Relaxed surfaces of FeAlO3 (R3c)

Miller indices refer to the conventional cell with roughly a = 4.9 Å, c = 13.4 Å. A slab's termination, or an adsorbate's site, needn't be the most stable one. Unless it was free, the lattice is the bulk crystal's, which may come from another functional.

A (0001) slab (6 Al, 6 Fe and 18 O atoms), relaxed in r2SCAN+U with the first 12 atoms held:
30
Lattice="4.9233 0 0 -2.4617 4.2637 0 0 0 26.8406" pbc="T T F"
Al 0 0 10.932
Fe 0 2.842 11.489
O 1.49 0.109 12.223
O 4.084 1.236 12.223
O 1.811 2.919 12.223
Al 2.462 1.421 13.142
Fe 0 0 13.699
O 3.112 0.076 14.432
O 0.971 1.53 14.432
O 3.301 2.657 14.432
Al 0 2.842 15.351
Fe 2.462 1.421 15.909
Fe 0 0 7.534
O -0.878 1.549 7.841
O 1.559 2.729 7.841
O -0.681 4.25 7.841
Al 0 2.842 8.799
Fe 2.462 1.421 9.042
O 0.679 1.492 10.035
O -1.509 2.93 10.035
O 0.83 4.106 10.035
O -0.676 1.48 16.721
O 1.518 2.939 16.721
O -0.842 4.109 16.721
Al 0 0 17.745
Fe 0 2.842 18.095
O 3.415 0.032 18.93
O 0.782 1.29 18.93
O 3.188 2.941 18.93
Al 2.462 1.421 19.06

A (11-20) slab (10 Al, 10 Fe and 30 O atoms), relaxed in r2SCAN+U:
50
Lattice="5.2545 0 0 0.6415 7.172 0 0 0 25.9292" pbc="T T F"
O 3.156 5.249 7.136
O 0.752 0.741 7.289
O 4.69 2.871 7.461
Fe 1.288 2.503 8.019
Fe 1.843 6.183 7.961
Al 4.464 4.565 8.097
Al 4.421 1.119 8.176
O 4.972 6.479 8.614
O 1.084 4.347 8.75
O 2.82 1.664 8.953
O 0.199 1.702 9.632
O 3.707 4.309 9.726
O 2.354 6.492 9.855
Al 1.955 4.676 10.449
Al 1.679 1.059 10.523
Fe 4.319 6.169 10.457
Fe 3.965 2.582 10.556
O 2.016 2.91 11.139
O 3.423 0.741 11.336
O 0.495 5.266 11.442
O 3.13 5.28 12
O 0.799 0.735 12.145
O 4.653 2.905 12.337
Al 4.615 4.668 12.948
Al 4.294 1.082 12.982
Fe 1.375 2.567 12.97
Fe 1.696 6.153 12.959
O 4.973 6.491 13.592
O 1.119 4.321 13.784
O 2.809 1.694 13.929
O 0.174 1.68 14.487
O 3.744 4.327 14.593
O 2.337 6.496 14.79
Al 2 4.645 15.406
Fe 4.285 6.169 15.373
Al 1.634 1.09 15.48
Fe 3.998 2.583 15.472
O 2.033 2.906 16.074
O 3.387 0.724 16.203
O 0.52 5.288 16.298
O 3.141 5.25 16.977
O 0.763 0.761 17.179
O 4.651 2.894 17.315
Al 4.144 0.98 17.832
Al 4.742 4.706 17.753
Fe 1.609 6.09 17.909
Fe 1.522 2.597 17.969
O 5.011 6.458 18.468
O 1.073 4.327 18.64
O 2.836 1.664 18.793

A (01-12) slab (6 Al, 6 Fe and 18 O atoms), relaxed in r2SCAN+U with the first 10 atoms held:
30
Lattice="4.9233 0 0 0 5.2545 0 0 0 23.4831" pbc="T T F"
O 3.301 1.114 10.656
O 4.084 3.741 10.656
Al 0 1.987 10.998
Al 2.462 4.614 10.998
O 0.971 0.504 11.604
O 1.49 3.132 11.604
Fe 2.462 1.687 12.494
Fe 0 4.314 12.494
O 4.272 2.345 12.827
O 3.112 4.972 12.827
O 1.568 0.683 7.132
O 0.894 3.31 7.132
Al 0.139 1.683 7.534
Al 2.323 4.31 7.534
O 3.923 0.192 7.901
O 3.462 2.819 7.901
Fe 2.485 1.375 8.835
Fe 4.9 4.002 8.835
O 0.652 1.987 9.294
O 1.81 4.614 9.294
O 1.606 1.452 14.22
O 0.855 4.079 14.22
Al 4.875 2.282 14.599
Al 2.51 4.909 14.599
O 3.957 0.797 15.267
O 3.428 3.424 15.266
Fe 2.316 1.931 16.008
Fe 0.146 4.558 16.008
O 1.78 0.112 16.378
O 0.681 2.739 16.378

A (10-14) slab (16 Al, 16 Fe and 48 O atoms), relaxed in r2SCAN+U with the first 36 atoms held:
80
Lattice="7.2006 0 0 0 9.8466 0 0 0 24.6072" pbc="T T F"
O 6.436 1.811 10.579
O 2.836 3.112 10.579
O 6.436 6.734 10.579
O 2.836 8.036 10.579
Al 0.982 2.462 10.773
Al 4.582 2.462 10.773
Al 0.982 7.385 10.773
Al 4.582 7.385 10.773
Fe 2.446 0 11.205
Fe 6.046 0 11.205
Fe 2.446 4.923 11.205
Fe 6.046 4.923 11.205
O 4.164 0.84 11.612
O 0.564 4.084 11.612
O 4.164 5.763 11.612
O 0.564 9.007 11.612
O 1.454 1.49 12.304
O 5.054 3.433 12.304
O 1.454 6.414 12.304
O 5.054 8.356 12.304
O 6.202 0.651 13.196
O 2.602 4.272 13.196
O 6.202 5.574 13.196
O 2.602 9.196 13.196
Al 0.748 0 13.39
Al 4.348 0 13.39
Al 0.748 4.923 13.39
Al 4.348 4.923 13.39
Fe 2.212 2.462 13.822
Fe 5.812 2.462 13.822
Fe 2.212 7.385 13.822
Fe 5.812 7.385 13.822
O 3.93 1.622 14.229
O 0.33 3.301 14.229
O 3.93 6.545 14.229
O 0.33 8.225 14.229
O 1.832 1.235 7.175
O 5.431 3.689 7.175
O 7.159 5.858 7.68
O 3.559 8.913 7.68
O 6.406 0.601 7.842
O 2.805 4.323 7.843
Al 0.892 0.205 8.215
Al 4.493 4.719 8.214
Al 4.805 0.055 8.372
Fe 2.548 2.367 8.391
Fe 6.148 2.558 8.391
Al 1.204 4.869 8.371
Fe 6.361 7.182 8.605
Fe 2.76 7.589 8.604
O 4.457 6.467 8.732
O 0.857 8.304 8.73
O 4.304 1.643 8.971
O 0.703 3.281 8.971
O 1.617 0.946 9.718
O 5.218 3.978 9.718
O 1.731 5.996 9.669
O 5.332 8.774 9.67
O 1.226 1.026 14.94
O 4.826 3.898 14.94
O 1.264 5.88 14.863
O 4.864 8.89 14.863
O 6.023 6.731 15.768
O 2.422 8.039 15.768
Al 4.041 2.334 15.898
Al 0.441 2.589 15.898
O 5.929 1.81 15.951
O 2.328 3.113 15.951
Al 4.134 7.312 16.101
Al 0.534 7.459 16.101
Fe 5.636 4.995 16.426
Fe 2.036 9.775 16.426
Fe 1.889 5.08 16.611
Fe 5.489 9.691 16.612
O 3.592 0.91 16.85
O 7.192 4.013 16.85
O 3.855 5.598 16.806
O 0.255 9.172 16.807
O 1.058 6.433 17.435
O 4.659 8.337 17.435
